Relaxed structures from a DFT study of these cases:
- gaseous AlF2Cl
- the reaction Al* + F* + SiCl4(g) → AlCl* + SiFCl3(g) at a top Al atom (originally bonded to 2 O and 2 F) on amorphous Al2O3 with 7.2 F per nm²
- the reaction Al* + 3 F* + SiCl4(g) → Al vacancy + AlF2Cl(g) + SiFCl3(g) at a top Al atom (originally bonded to 2 O and 2 F) on amorphous Al2O3 with 7.2 F per nm²
- a top Al atom (originally bonded to 2 O and 2 F) carrying 1 Cl (the surface has 1 F fewer) on amorphous Al2O3 with 7.2 F per nm²
- the reaction Al* + F* + HCl(g) → AlCl* + HF(g) at a top Al atom (originally bonded to 2 O and 2 F) on amorphous Al2O3 with 7.2 F per nm²
- the reaction Al* + 3 F* → Al vacancy + AlF3(g) at a top Al atom (originally bonded to 2 O and 2 F) on amorphous Al2O3 with 7.2 F per nm²
- the reaction Al* + 3 F* + HCl(g) → Al vacancy + AlF2Cl(g) + HF(g) at a top Al atom (originally bonded to 2 O and 2 F) on amorphous Al2O3 with 7.2 F per nm²
- the reaction AlCl* + 2 F* → Al vacancy + AlF2Cl(g) at a top Al atom (originally bonded to 2 O and 2 F) on amorphous Al2O3 with 7.2 F per nm²

They can include metastable forms and reference structures, such as a clean host or a free molecule. Learned potentials proposed many of the starting structures, and made any amorphous part.

A slab (Al36F8H6O53), relaxed in r2SCAN+rVV10 with the first 52 atoms held:
103
Lattice="10.3634 0 0 -0.0736 10.699 0 0 0 30" pbc="T T F"
H 0.559 4.656 6
H 9.607 0.713 6.199
H 5.632 10.403 6.731
O 0.467 5.129 6.829
O 9.748 10.666 6.761
H 9.216 6.821 7.071
O 5.081 10.394 7.52
H 5.85 3.325 7.611
H 1.074 0.032 7.696
O 8.667 6.339 7.703
O 9.895 2.857 7.856
O 7.309 9.059 7.923
O 7.394 1.112 8.008
O 5.21 2.731 8.013
O 2.407 3.369 8.13
Al 9.449 4.684 8.081
Al 1.776 5.05 8.104
O 2.843 6.349 8.106
Al 8.641 10.293 8.097
O 1.708 0.529 8.281
Al 1.059 2.227 8.485
Al 5.694 1.061 8.626
O 7.882 4.029 8.639
O 9.609 8.793 8.656
Al 8.473 2.212 8.85
Al 5.698 9.097 8.78
Al 8.071 7.672 8.858
O 3.776 9.044 9.201
Al 3.864 3.176 9.336
O 0.419 4.942 9.326
O 9.387 0.712 9.424
Al 3.141 7.388 9.432
O 4.031 1.361 9.509
O 6.329 7.542 9.528
Al 2.936 10.63 9.5
O 5.972 10.427 9.972
Al 6.879 4.149 10.114
O 0.801 2.328 10.245
O 5.134 4.168 10.174
Al 10.305 8.272 10.16
O 1.593 7.613 10.329
O 9.011 7.104 10.36
O 7.605 2.534 10.503
O 2.728 4.054 10.619
Al 0.226 0.58 10.739
O 4.096 6.629 10.674
Al 0.954 4.024 10.781
O 1.936 10.629 10.955
O 7.274 5.504 11.122
Al 5.875 6.843 11.183
O 9.971 9.604 11.252
Al 4.009 4.947 11.604
Al 5.907 10.125 11.65
Al 8.89 5.891 11.679
O 10.034 4.494 11.903
Al 1.989 7.335 12.037
Al 8.093 1.86 12.082
O 9.794 1.279 12.245
O 6.335 8.456 12.197
O 2.368 5.736 12.419
O 6.952 0.589 12.543
O 5.287 5.87 12.578
O 4.434 10.581 12.575
O 0.32 7.495 12.704
Al 2.588 10.453 12.691
Al 10.046 9.175 12.932
O 2.828 8.538 13.037
O 8.031 3.183 13.238
O 3.721 3.943 13.182
O 2.309 1.519 13.271
O 8.702 5.898 13.499
O 0.948 10.202 13.549
Al 0.541 1.226 13.692
Al 9.628 4.151 13.745
Al 5.521 0.527 13.94
Al 7.025 8.545 13.895
O 8.765 8.595 13.922
Al 2.43 4.945 14.033
O 5.482 2.272 14.12
Al 3.629 2.438 14.098
Al 5.192 5.904 14.29
Al 10.151 6.817 14.323
O 0.677 5.24 14.383
O 0.003 2.656 14.546
Al 6.93 3.132 14.65
O 6.489 7.11 14.749
Al 2.874 7.921 14.714
O 3.509 6.26 14.796
O 6.536 10.065 14.77
F 9.487 0.291 14.964
F 3.982 0.736 14.951
O 6.233 4.71 15.066
Al 7.718 5.789 15.087
F 1.164 7.737 15.169
F 2.713 3.476 15.26
O 8.639 4.272 15.445
Al 7.921 0.131 15.731
O 7.707 1.895 15.75
F 3.721 8.913 15.706
F 9.068 6.775 15.788
Al 9.309 2.739 15.993
F 8.045 10.022 17.141
F 10.008 2.405 17.434

A slab (Al36ClF7H6O53), relaxed in r2SCAN+rVV10 with the first 52 atoms held:
103
Lattice="10.3634 0 0 -0.0736 10.699 0 0 0 30" pbc="T T F"
H 0.559 4.656 6
H 9.607 0.713 6.199
H 5.632 10.403 6.731
O 0.467 5.129 6.829
O 9.748 10.666 6.761
H 9.216 6.821 7.071
O 5.081 10.394 7.52
H 5.85 3.325 7.611
H 1.074 0.032 7.696
O 8.667 6.339 7.703
O 9.895 2.857 7.856
O 7.309 9.059 7.923
O 7.394 1.112 8.008
O 5.21 2.731 8.013
O 2.407 3.369 8.13
Al 9.449 4.684 8.081
Al 1.776 5.05 8.104
O 2.843 6.349 8.106
Al 8.641 10.293 8.097
O 1.708 0.529 8.281
Al 1.059 2.227 8.485
Al 5.694 1.061 8.626
O 7.882 4.029 8.639
O 9.609 8.793 8.656
Al 8.473 2.212 8.85
Al 5.698 9.097 8.78
Al 8.071 7.672 8.858
O 3.776 9.044 9.201
Al 3.864 3.176 9.336
O 0.419 4.942 9.326
O 9.387 0.712 9.424
Al 3.141 7.388 9.432
O 4.031 1.361 9.509
O 6.329 7.542 9.528
Al 2.936 10.63 9.5
O 5.972 10.427 9.972
Al 6.879 4.149 10.114
O 0.801 2.328 10.245
O 5.134 4.168 10.174
Al 10.305 8.272 10.16
O 1.593 7.613 10.329
O 9.011 7.104 10.36
O 7.605 2.534 10.503
O 2.728 4.054 10.619
Al 0.226 0.58 10.739
O 4.096 6.629 10.674
Al 0.954 4.024 10.781
O 1.936 10.629 10.955
O 7.274 5.504 11.122
Al 5.875 6.843 11.183
O 9.971 9.604 11.252
Al 4.009 4.947 11.604
Al 5.907 10.123 11.649
Al 8.89 5.891 11.679
O 10.034 4.493 11.903
Al 1.989 7.335 12.037
Al 8.092 1.86 12.082
O 9.794 1.279 12.244
O 6.337 8.456 12.198
O 2.368 5.736 12.418
O 6.951 0.589 12.542
O 5.287 5.871 12.578
O 4.434 10.58 12.574
O 0.321 7.494 12.701
Al 2.588 10.453 12.692
Al 10.047 9.175 12.932
O 2.826 8.54 13.037
O 8.03 3.182 13.238
O 3.72 3.945 13.182
O 2.31 1.521 13.268
O 8.7 5.896 13.498
O 0.945 10.205 13.552
Al 0.542 1.229 13.688
Al 9.626 4.151 13.746
Al 5.525 0.529 13.935
Al 7.028 8.544 13.897
O 8.769 8.582 13.92
Al 2.427 4.946 14.033
O 5.482 2.274 14.118
Al 3.629 2.438 14.098
Al 5.19 5.905 14.29
Al 10.146 6.819 14.32
O 0.674 5.24 14.382
O 0 2.653 14.548
Al 6.93 3.134 14.65
O 6.488 7.111 14.75
Al 2.871 7.922 14.716
O 3.507 6.262 14.796
O 6.539 10.067 14.769
F 3.984 0.736 14.948
F 9.467 0.282 14.966
O 6.231 4.712 15.066
Al 7.716 5.789 15.088
F 1.16 7.738 15.167
F 2.712 3.474 15.26
O 8.636 4.27 15.444
F 3.714 8.915 15.709
Al 7.91 0.13 15.754
O 7.702 1.896 15.753
F 9.067 6.77 15.789
Al 9.307 2.738 15.995
F 10.008 2.412 17.436
Cl 8.065 9.825 17.561

A slab (Al36ClF7H6O53), relaxed in r2SCAN+rVV10 with the first 52 atoms held:
103
Lattice="10.3634 0 0 -0.0736 10.699 0 0 0 30" pbc="T T F"
H 0.559 4.656 6
H 9.607 0.713 6.199
H 5.632 10.403 6.731
O 0.467 5.129 6.829
O 9.748 10.666 6.761
H 9.216 6.821 7.071
O 5.081 10.394 7.52
H 5.85 3.325 7.611
H 1.074 0.032 7.696
O 8.667 6.339 7.703
O 9.895 2.857 7.856
O 7.309 9.059 7.923
O 7.394 1.112 8.008
O 5.21 2.731 8.013
O 2.407 3.369 8.13
Al 9.449 4.684 8.081
Al 1.776 5.05 8.104
O 2.843 6.349 8.106
Al 8.641 10.293 8.097
O 1.708 0.529 8.281
Al 1.059 2.227 8.485
Al 5.694 1.061 8.626
O 7.882 4.029 8.639
O 9.609 8.793 8.656
Al 8.473 2.212 8.85
Al 5.698 9.097 8.78
Al 8.071 7.672 8.858
O 3.776 9.044 9.201
Al 3.864 3.176 9.336
O 0.419 4.942 9.326
O 9.387 0.712 9.424
Al 3.141 7.388 9.432
O 4.031 1.361 9.509
O 6.329 7.542 9.528
Al 2.936 10.63 9.5
O 5.972 10.427 9.972
Al 6.879 4.149 10.114
O 0.801 2.328 10.245
O 5.134 4.168 10.174
Al 10.305 8.272 10.16
O 1.593 7.613 10.329
O 9.011 7.104 10.36
O 7.605 2.534 10.503
O 2.728 4.054 10.619
Al 0.226 0.58 10.739
O 4.096 6.629 10.674
Al 0.954 4.024 10.781
O 1.936 10.629 10.955
O 7.274 5.504 11.122
Al 5.875 6.843 11.183
O 9.971 9.604 11.252
Al 4.009 4.947 11.604
Al 8.889 5.875 11.676
Al 5.937 10.173 11.752
O 10.038 4.471 11.919
Al 8.135 1.819 12.042
Al 1.955 7.293 12.015
O 9.869 1.353 12.2
O 6.325 8.417 12.207
O 7.248 0.427 12.428
O 2.38 5.713 12.441
O 5.291 5.858 12.553
Al 2.596 10.453 12.645
O 0.311 7.491 12.703
O 4.422 10.517 12.81
Al 10.047 9.194 12.938
O 2.364 1.614 13.043
O 2.753 8.545 12.966
O 7.992 3.115 13.244
O 3.837 3.999 13.273
Al 0.677 1.356 13.518
O 8.695 5.851 13.499
O 0.904 10.3 13.597
Al 9.605 4.121 13.777
Al 7.056 8.461 13.884
O 8.821 8.547 13.969
Al 3.602 2.432 14.062
Al 2.424 4.964 14.069
O 5.329 1.929 14.289
Al 5.203 5.762 14.252
Al 10.103 6.834 14.323
O 0.669 5.246 14.389
Al 6.8 2.881 14.549
Al 4.962 0.122 14.611
O 10.34 2.538 14.56
Al 2.92 7.927 14.61
O 6.506 6.983 14.739
O 6.446 9.896 14.734
O 3.547 6.288 14.808
O 6.247 4.531 14.993
F 3.38 0.826 15.107
Al 7.718 5.659 15.082
F 2.606 3.47 15.199
F 1.246 7.765 15.159
F 3.923 9.127 15.29
O 8.717 4.226 15.479
O 7.737 1.76 15.675
F 9.051 6.716 15.795
Al 9.271 2.651 15.994
Al 7.174 0.136 16.105
F 5.5 0.44 16.49
Cl 8.361 9.814 17.406
F 9.942 2.32 17.451

A slab (Al36ClF7H6O53), relaxed in r2SCAN+rVV10 with the first 52 atoms held:
103
Lattice="10.3634 0 0 -0.0736 10.699 0 0 0 30" pbc="T T F"
H 0.559 4.656 6
H 9.607 0.713 6.199
H 5.632 10.403 6.731
O 0.467 5.129 6.829
O 9.748 10.666 6.761
H 9.216 6.821 7.071
O 5.081 10.394 7.52
H 5.85 3.325 7.611
H 1.074 0.032 7.696
O 8.667 6.339 7.703
O 9.895 2.857 7.856
O 7.309 9.059 7.923
O 7.394 1.112 8.008
O 5.21 2.731 8.013
O 2.407 3.369 8.13
Al 9.449 4.684 8.081
Al 1.776 5.05 8.104
O 2.843 6.349 8.106
Al 8.641 10.293 8.097
O 1.708 0.529 8.281
Al 1.059 2.227 8.485
Al 5.694 1.061 8.626
O 7.882 4.029 8.639
O 9.609 8.793 8.656
Al 8.473 2.212 8.85
Al 5.698 9.097 8.78
Al 8.071 7.672 8.858
O 3.776 9.044 9.201
Al 3.864 3.176 9.336
O 0.419 4.942 9.326
O 9.387 0.712 9.424
Al 3.141 7.388 9.432
O 4.031 1.361 9.509
O 6.329 7.542 9.528
Al 2.936 10.63 9.5
O 5.972 10.427 9.972
Al 6.879 4.149 10.114
O 0.801 2.328 10.245
O 5.134 4.168 10.174
Al 10.305 8.272 10.16
O 1.593 7.613 10.329
O 9.011 7.104 10.36
O 7.605 2.534 10.503
O 2.728 4.054 10.619
Al 0.226 0.58 10.739
O 4.096 6.629 10.674
Al 0.954 4.024 10.781
O 1.936 10.629 10.955
O 7.274 5.504 11.122
Al 5.875 6.843 11.183
O 9.971 9.604 11.252
Al 4.009 4.947 11.604
Al 5.909 10.107 11.646
Al 8.89 5.884 11.682
O 10.033 4.479 11.909
Al 1.984 7.342 12.039
Al 8.08 1.849 12.079
O 9.798 1.299 12.229
O 6.328 8.453 12.212
O 2.363 5.745 12.419
O 6.959 0.56 12.548
O 5.285 5.877 12.578
O 4.435 10.574 12.562
O 0.324 7.501 12.714
Al 2.598 10.451 12.688
Al 10.044 9.184 12.939
O 2.79 8.565 13.05
O 2.352 1.553 13.188
O 8.017 3.174 13.219
O 3.724 3.96 13.178
O 8.701 5.887 13.498
Al 0.629 1.311 13.587
O 0.9 10.268 13.584
Al 9.599 4.114 13.767
Al 5.531 0.528 13.92
Al 7.025 8.583 13.926
O 8.755 8.603 13.894
Al 2.43 4.949 14.031
O 5.486 2.276 14.082
Al 3.655 2.451 14.08
Al 5.192 5.93 14.29
Al 10.15 6.789 14.317
O 0.667 5.195 14.378
O 10.301 2.546 14.58
Al 6.925 3.145 14.642
Al 2.856 7.93 14.73
O 3.503 6.275 14.791
O 6.499 7.121 14.758
O 6.469 10.063 14.828
F 3.958 0.759 14.912
O 6.214 4.719 15.056
Al 7.713 5.775 15.085
F 2.697 3.458 15.234
F 1.151 7.711 15.171
O 8.608 4.221 15.413
O 7.627 1.894 15.75
F 3.683 8.941 15.714
F 9.069 6.749 15.784
Al 9.251 2.659 16.044
Al 7.436 0.176 16.19
Cl 9.477 10.456 16.321
F 9.904 2.722 17.542
F 6.533 10.611 17.579

A slab (Al36ClF7H6O53), relaxed in r2SCAN+rVV10 with the first 52 atoms held:
103
Lattice="10.3634 0 0 -0.0736 10.699 0 0 0 30" pbc="T T F"
H 0.559 4.656 6
H 9.607 0.713 6.199
H 5.632 10.403 6.731
O 0.467 5.129 6.829
O 9.748 10.666 6.761
H 9.216 6.821 7.071
O 5.081 10.394 7.52
H 5.85 3.325 7.611
H 1.074 0.032 7.696
O 8.667 6.339 7.703
O 9.895 2.857 7.856
O 7.309 9.059 7.923
O 7.394 1.112 8.008
O 5.21 2.731 8.013
O 2.407 3.369 8.13
Al 9.449 4.684 8.081
Al 1.776 5.05 8.104
O 2.843 6.349 8.106
Al 8.641 10.293 8.097
O 1.708 0.529 8.281
Al 1.059 2.227 8.485
Al 5.694 1.061 8.626
O 7.882 4.029 8.639
O 9.609 8.793 8.656
Al 8.473 2.212 8.85
Al 5.698 9.097 8.78
Al 8.071 7.672 8.858
O 3.776 9.044 9.201
Al 3.864 3.176 9.336
O 0.419 4.942 9.326
O 9.387 0.712 9.424
Al 3.141 7.388 9.432
O 4.031 1.361 9.509
O 6.329 7.542 9.528
Al 2.936 10.63 9.5
O 5.972 10.427 9.972
Al 6.879 4.149 10.114
O 0.801 2.328 10.245
O 5.134 4.168 10.174
Al 10.305 8.272 10.16
O 1.593 7.613 10.329
O 9.011 7.104 10.36
O 7.605 2.534 10.503
O 2.728 4.054 10.619
Al 0.226 0.58 10.739
O 4.096 6.629 10.674
Al 0.954 4.024 10.781
O 1.936 10.629 10.955
O 7.274 5.504 11.122
Al 5.875 6.843 11.183
O 9.971 9.604 11.252
Al 4.009 4.947 11.604
Al 5.935 10.041 11.627
Al 8.885 5.907 11.689
O 10.012 4.502 11.888
Al 1.94 7.302 12.028
Al 8.145 1.856 12.07
O 6.398 8.42 12.226
O 9.826 1.241 12.284
O 2.338 5.708 12.407
O 6.987 0.556 12.492
O 5.276 5.877 12.579
O 4.479 10.543 12.601
O 0.274 7.47 12.669
Al 2.615 10.381 12.701
Al 10.041 9.163 12.918
O 2.819 8.507 12.97
O 7.907 3.136 13.214
O 3.735 3.987 13.198
O 8.654 5.878 13.509
O 0.956 10.168 13.495
O 2.496 1.351 13.574
Al 9.601 4.194 13.739
Al 5.728 0.5 13.789
Al 0.611 1.187 13.817
Al 7.063 8.504 13.988
O 8.821 8.546 13.978
Al 3.625 2.568 14.148
Al 2.366 5.022 14.063
O 0.114 2.79 14.341
Al 5.176 5.892 14.293
Al 10.055 6.89 14.348
O 5.318 2.062 14.411
O 0.632 5.342 14.402
Al 6.967 3.065 14.748
Al 2.829 7.989 14.683
O 3.493 6.337 14.789
O 6.496 7.046 14.788
O 6.422 9.981 14.783
O 6.159 4.632 15.054
Al 7.691 5.668 15.119
F 1.128 7.81 15.143
F 2.7 3.583 15.288
F 10.163 0.721 15.365
O 8.562 4.087 15.385
F 3.572 9.233 15.468
O 7.741 1.69 15.633
Al 9.435 2.411 15.823
F 9.007 6.668 15.829
Al 7.143 0.128 16.293
F 8.226 9.803 16.864
F 10.008 2.589 17.352
Cl 5.466 0.57 17.493

A slab (Al35F5H6O53), relaxed in r2SCAN+rVV10 with the first 52 atoms held:
99
Lattice="10.3634 0 0 -0.0736 10.699 0 0 0 30" pbc="T T F"
H 0.559 4.656 6
H 9.607 0.713 6.199
H 5.632 10.403 6.731
O 0.467 5.129 6.829
O 9.748 10.666 6.761
H 9.216 6.821 7.071
O 5.081 10.394 7.52
H 5.85 3.325 7.611
H 1.074 0.032 7.696
O 8.667 6.339 7.703
O 9.895 2.857 7.856
O 7.309 9.059 7.923
O 7.394 1.112 8.008
O 5.21 2.731 8.013
O 2.407 3.369 8.13
Al 9.449 4.684 8.081
Al 1.776 5.05 8.104
O 2.843 6.349 8.106
Al 8.641 10.293 8.097
O 1.708 0.529 8.281
Al 1.059 2.227 8.485
Al 5.694 1.061 8.626
O 7.882 4.029 8.639
O 9.609 8.793 8.656
Al 8.473 2.212 8.85
Al 5.698 9.097 8.78
Al 8.071 7.672 8.858
O 3.776 9.044 9.201
Al 3.864 3.176 9.336
O 0.419 4.942 9.326
O 9.387 0.712 9.424
Al 3.141 7.388 9.432
O 4.031 1.361 9.509
O 6.329 7.542 9.528
Al 2.936 10.63 9.5
O 5.972 10.427 9.972
Al 6.879 4.149 10.114
O 0.801 2.328 10.245
O 5.134 4.168 10.174
Al 10.305 8.272 10.16
O 1.593 7.613 10.329
O 9.011 7.104 10.36
O 7.605 2.534 10.503
O 2.728 4.054 10.619
Al 0.226 0.58 10.739
O 4.096 6.629 10.674
Al 0.954 4.024 10.781
O 1.936 10.629 10.955
O 7.274 5.504 11.122
Al 5.875 6.843 11.183
O 9.971 9.604 11.252
Al 4.009 4.947 11.604
Al 8.889 5.894 11.688
Al 5.903 10.111 11.708
O 10.044 4.486 11.917
Al 8.16 1.864 12.035
Al 1.941 7.362 12.034
O 9.873 1.354 12.216
O 6.385 8.375 12.169
O 4.384 10.542 12.339
O 2.355 5.755 12.365
O 7.168 0.495 12.581
O 5.259 5.793 12.583
Al 2.698 10.41 12.616
O 0.266 7.453 12.682
Al 9.992 9.155 12.939
O 7.966 3.214 13.137
O 2.715 8.567 13.066
O 2.469 1.398 13.349
O 3.599 4 13.457
O 8.656 5.816 13.522
Al 0.697 1.279 13.584
O 0.786 10.241 13.647
Al 9.579 4.107 13.746
Al 6.981 8.422 13.923
Al 2.33 5.137 13.993
O 8.776 8.458 13.97
O 5.441 2.011 14.204
Al 3.713 2.394 14.156
Al 6.536 0.592 14.31
Al 5.104 5.853 14.301
Al 10.001 6.853 14.333
O 0.612 5.221 14.41
O 10.322 2.538 14.528
Al 6.868 3.109 14.559
O 6.216 9.701 14.727
O 3.432 6.384 14.8
O 6.456 6.963 14.757
Al 2.755 8.048 14.767
O 6.112 4.605 15.055
Al 7.639 5.655 15.103
F 1.043 7.719 15.172
O 7.662 1.622 15.279
O 8.506 4.074 15.424
F 3.079 2.695 15.68
F 8.978 6.611 15.841
F 3.301 9.212 15.776
Al 9.126 2.444 15.86
F 9.682 2.046 17.344

A slab (Al35F5H6O53), relaxed in r2SCAN+rVV10 with the first 52 atoms held:
99
Lattice="10.3634 0 0 -0.0736 10.699 0 0 0 30" pbc="T T F"
H 0.559 4.656 6
H 9.607 0.713 6.199
H 5.632 10.403 6.731
O 0.467 5.129 6.829
O 9.748 10.666 6.761
H 9.216 6.821 7.071
O 5.081 10.394 7.52
H 5.85 3.325 7.611
H 1.074 0.032 7.696
O 8.667 6.339 7.703
O 9.895 2.857 7.856
O 7.309 9.059 7.923
O 7.394 1.112 8.008
O 5.21 2.731 8.013
O 2.407 3.369 8.13
Al 9.449 4.684 8.081
Al 1.776 5.05 8.104
O 2.843 6.349 8.106
Al 8.641 10.293 8.097
O 1.708 0.529 8.281
Al 1.059 2.227 8.485
Al 5.694 1.061 8.626
O 7.882 4.029 8.639
O 9.609 8.793 8.656
Al 8.473 2.212 8.85
Al 5.698 9.097 8.78
Al 8.071 7.672 8.858
O 3.776 9.044 9.201
Al 3.864 3.176 9.336
O 0.419 4.942 9.326
O 9.387 0.712 9.424
Al 3.141 7.388 9.432
O 4.031 1.361 9.509
O 6.329 7.542 9.528
Al 2.936 10.63 9.5
O 5.972 10.427 9.972
Al 6.879 4.149 10.114
O 0.801 2.328 10.245
O 5.134 4.168 10.174
Al 10.305 8.272 10.16
O 1.593 7.613 10.329
O 9.011 7.104 10.36
O 7.605 2.534 10.503
O 2.728 4.054 10.619
Al 0.226 0.58 10.739
O 4.096 6.629 10.674
Al 0.954 4.024 10.781
O 1.936 10.629 10.955
O 7.274 5.504 11.122
Al 5.875 6.843 11.183
O 9.971 9.604 11.252
Al 4.009 4.947 11.604
Al 8.891 5.888 11.686
Al 5.871 10.125 11.716
O 10.022 4.458 11.906
Al 8.136 1.864 12.041
Al 1.951 7.29 12.032
O 9.851 1.339 12.219
O 6.383 8.404 12.168
O 2.345 5.697 12.432
O 4.354 10.565 12.371
O 7.102 0.536 12.607
O 5.272 5.866 12.579
Al 2.664 10.362 12.636
O 0.263 7.416 12.666
Al 10.003 9.115 12.926
O 2.726 8.508 13.06
O 7.939 3.199 13.159
O 3.774 3.949 13.153
O 2.442 1.379 13.411
O 8.663 5.795 13.526
Al 0.662 1.245 13.584
O 0.816 10.209 13.611
Al 9.576 4.083 13.742
Al 6.997 8.436 13.917
Al 3.713 2.448 13.974
Al 2.398 4.933 14.047
O 8.782 8.462 13.96
Al 6.493 0.59 14.347
Al 5.152 5.891 14.286
Al 10.054 6.779 14.32
O 5.369 2.004 14.353
O 0.624 5.157 14.39
O 10.287 2.49 14.539
Al 6.855 3.111 14.594
Al 2.784 7.933 14.746
O 6.215 9.692 14.747
O 3.468 6.275 14.807
O 6.495 6.979 14.773
O 6.114 4.619 15.054
Al 7.662 5.658 15.107
F 2.719 3.426 15.178
F 1.07 7.657 15.16
O 7.629 1.617 15.31
O 8.495 4.06 15.443
F 9.022 6.591 15.834
F 3.332 9.084 15.773
Al 9.104 2.428 15.874
F 9.684 2.025 17.35

A slab (Al35F5H6O53), relaxed in r2SCAN+rVV10 with the first 52 atoms held:
99
Lattice="10.3634 0 0 -0.0736 10.699 0 0 0 30" pbc="T T F"
H 0.559 4.656 6
H 9.607 0.713 6.199
H 5.632 10.403 6.731
O 0.467 5.129 6.829
O 9.748 10.666 6.761
H 9.216 6.821 7.071
O 5.081 10.394 7.52
H 5.85 3.325 7.611
H 1.074 0.032 7.696
O 8.667 6.339 7.703
O 9.895 2.857 7.856
O 7.309 9.059 7.923
O 7.394 1.112 8.008
O 5.21 2.731 8.013
O 2.407 3.369 8.13
Al 9.449 4.684 8.081
Al 1.776 5.05 8.104
O 2.843 6.349 8.106
Al 8.641 10.293 8.097
O 1.708 0.529 8.281
Al 1.059 2.227 8.485
Al 5.694 1.061 8.626
O 7.882 4.029 8.639
O 9.609 8.793 8.656
Al 8.473 2.212 8.85
Al 5.698 9.097 8.78
Al 8.071 7.672 8.858
O 3.776 9.044 9.201
Al 3.864 3.176 9.336
O 0.419 4.942 9.326
O 9.387 0.712 9.424
Al 3.141 7.388 9.432
O 4.031 1.361 9.509
O 6.329 7.542 9.528
Al 2.936 10.63 9.5
O 5.972 10.427 9.972
Al 6.879 4.149 10.114
O 0.801 2.328 10.245
O 5.134 4.168 10.174
Al 10.305 8.272 10.16
O 1.593 7.613 10.329
O 9.011 7.104 10.36
O 7.605 2.534 10.503
O 2.728 4.054 10.619
Al 0.226 0.58 10.739
O 4.096 6.629 10.674
Al 0.954 4.024 10.781
O 1.936 10.629 10.955
O 7.274 5.504 11.122
Al 5.875 6.843 11.183
O 9.971 9.604 11.252
Al 4.009 4.947 11.604
Al 8.886 5.902 11.697
Al 5.842 10.158 11.701
O 10.095 4.553 11.956
Al 1.998 7.258 12.049
Al 8.087 1.917 12.06
O 9.761 1.313 12.182
O 6.343 8.449 12.171
O 6.94 0.666 12.536
O 2.484 5.648 12.579
O 5.202 5.897 12.631
O 4.405 10.689 12.606
O 0.32 7.464 12.696
Al 2.616 10.496 12.652
O 4.789 3.269 12.883
Al 10.08 9.176 12.922
O 7.885 3.426 12.972
O 2.715 8.604 12.98
O 2.235 1.593 13.137
O 8.579 5.948 13.494
Al 0.521 1.351 13.576
O 0.846 10.314 13.621
Al 6.304 3.483 13.812
Al 9.496 4.227 13.832
Al 3.491 2.578 13.853
Al 7.017 8.58 13.929
O 8.813 8.57 13.938
Al 5.888 0.645 14.111
Al 2.183 5.277 14.321
Al 5.058 6.176 14.343
Al 9.899 6.978 14.352
O 9.94 2.496 14.485
O 0.454 5.401 14.505
Al 2.669 8.248 14.728
O 6.254 9.852 14.723
F 4.369 1.38 14.799
O 6.797 2.057 14.812
O 2.824 3.804 14.794
O 6.459 7.154 14.798
O 5.993 4.794 14.939
O 3.384 6.621 14.873
Al 7.561 5.742 15.105
F 0.982 7.893 15.171
O 8.46 4.245 15.417
Al 8.404 2.489 15.542
F 3.191 9.549 15.575
F 8.869 6.769 15.839
F 8.695 1.617 16.9
